Relaxed structures: P63/mmc MoSe2(0001) on Fd-3m Ge(111)

4 cells of MoSe2(0001) on 3 of Ge(111), with [2-1-10] along [1-21]; the film is strained by +4.7% and +4.7% in the plane and −2.5% along its normal. The learned potential PET-MAD placed the film on the substrate, for up to three pairs of terminations. DFT then relaxed up to 6 Å on each side of the interface, with the rest of the substrate held and the rest of the film rigid, and the same atoms of each slab alone.

The interface (42 Ge, 3 H, 16 Mo and 32 Se atoms), relaxed in r2SCAN+rVV10:
93
Lattice="0 6.9296 0 -6.0012 -3.4648 0 0 0 60.48" pbc="T T F"
H -5.991 1.156 6.624
H -1.99 1.156 6.624
H -3.99 4.621 6.624
Ge -5.992 1.157 8.166
Ge -1.992 1.157 8.166
Ge -3.992 4.622 8.166
Ge -5.993 -1.153 8.945
Ge -3.993 2.312 8.945
Ge -1.992 5.776 8.945
Ge -5.994 -1.154 11.39
Ge -3.993 2.311 11.39
Ge -1.993 5.775 11.39
Ge -3.994 0.001 12.212
Ge -5.994 3.465 12.212
Ge -1.993 3.465 12.212
Ge -4.001 0 14.661
Ge 0 0 14.661
Ge -2 3.465 14.661
Ge -4.001 -2.31 15.478
Ge -2 1.155 15.478
Ge 0 4.62 15.478
Ge -4.001 -2.31 17.928
Ge -2 1.155 17.928
Ge 0 4.62 17.928
Ge -2 -1.155 18.744
Ge -4.001 2.31 18.744
Ge 0 2.31 18.744
Ge -2 -1.155 21.194
Ge -4.001 2.31 21.194
Ge 0 2.31 21.194
Ge -4.001 0 22.011
Ge 0 0 22.011
Ge -2 3.465 22.011
Ge -5.995 -3.459 24.476
Ge -4.006 0.009 24.476
Ge -2.004 3.462 24.475
Ge -3.994 -2.301 25.3
Ge -2 1.151 25.299
Ge -0.008 4.628 25.297
Ge -4.06 -2.316 27.776
Ge -5.956 1.112 27.772
Ge -1.973 1.226 27.773
Ge -1.994 -1.146 28.428
Ge -3.996 2.315 28.605
Ge -5.995 -1.148 28.743
Se -1.985 -1.135 31.224
Se -4.962 0.614 31.275
Se -2.008 2.343 31.273
Se -4.983 4.036 31.274
Mo -3.996 -1.139 32.858
Mo -0.982 0.611 32.857
Mo -3.985 2.33 32.943
Mo -0.974 4.056 32.858
Se -1.984 -1.134 34.44
Se -5.001 -2.848 34.496
Se -4.994 0.575 34.496
Se -1.96 2.334 34.496
Se -3.983 -1.132 37.672
Se -0.983 0.6 37.672
Se -3.983 2.333 37.672
Se -0.983 4.065 37.672
Mo -4.982 -2.865 39.284
Mo -1.982 -1.133 39.284
Mo -4.982 0.6 39.284
Mo -1.982 2.332 39.284
Se -3.984 -1.134 40.897
Se -0.983 0.598 40.897
Se -3.984 2.331 40.897
Se -0.983 4.063 40.897
Se -4.981 -2.865 44.075
Se -1.98 -1.133 44.075
Se -4.981 0.6 44.075
Se -1.98 2.332 44.075
Mo -3.982 -1.133 45.687
Mo -0.981 0.6 45.687
Mo -3.982 2.332 45.687
Mo -0.981 4.065 45.687
Se -4.981 -2.866 47.299
Se -1.981 -1.133 47.299
Se -4.981 0.599 47.299
Se -1.981 2.332 47.299
Se -3.985 -1.129 50.511
Se -0.985 0.603 50.511
Se -3.985 2.336 50.511
Se -0.985 4.068 50.511
Mo -4.983 -2.861 52.112
Mo -1.983 -1.129 52.112
Mo -4.983 0.604 52.112
Mo -1.983 2.336 52.112
Se -3.983 -1.13 53.721
Se -0.982 0.603 53.721
Se -3.983 2.335 53.721
Se -0.982 4.067 53.721

The strained slab of P63/mmc MoSe2(0001) alone (16 Mo and 32 Se atoms), relaxed in r2SCAN+rVV10:
48
Lattice="0 6.9296 0 -6.0012 -3.4648 0 0 0 35.84" pbc="T T F"
Se -4.96 -2.843 6.686
Se -1.96 -1.11 6.686
Se -4.96 0.622 6.686
Se -1.96 2.354 6.686
Mo -3.96 -1.11 8.294
Mo -0.96 0.622 8.294
Mo -3.96 2.354 8.294
Mo -0.96 4.087 8.294
Se -4.96 -2.843 9.902
Se -1.96 -1.111 9.902
Se -4.96 0.622 9.902
Se -1.96 2.354 9.902
Se -3.969 -1.118 13.105
Se -0.968 0.614 13.105
Se -3.969 2.346 13.105
Se -0.968 4.079 13.105
Mo -4.968 -2.851 14.717
Mo -1.967 -1.119 14.717
Mo -4.968 0.613 14.717
Mo -1.967 2.346 14.717
Se -3.969 -1.12 16.33
Se -0.969 0.612 16.33
Se -3.969 2.345 16.33
Se -0.969 4.077 16.33
Se -4.967 -2.851 19.509
Se -1.966 -1.119 19.509
Se -4.967 0.613 19.509
Se -1.966 2.346 19.509
Mo -3.968 -1.119 21.12
Mo -0.967 0.614 21.12
Mo -3.968 2.346 21.12
Mo -0.967 4.078 21.12
Se -4.967 -2.852 22.732
Se -1.966 -1.119 22.732
Se -4.967 0.613 22.732
Se -1.966 2.345 22.732
Se -3.971 -1.115 25.944
Se -0.97 0.617 25.944
Se -3.971 2.35 25.944
Se -0.97 4.082 25.944
Mo -4.969 -2.847 27.545
Mo -1.968 -1.115 27.545
Mo -4.969 0.617 27.545
Mo -1.968 2.35 27.545
Se -3.968 -1.116 29.154
Se -0.968 0.616 29.154
Se -3.968 2.349 29.154
Se -0.968 4.081 29.154
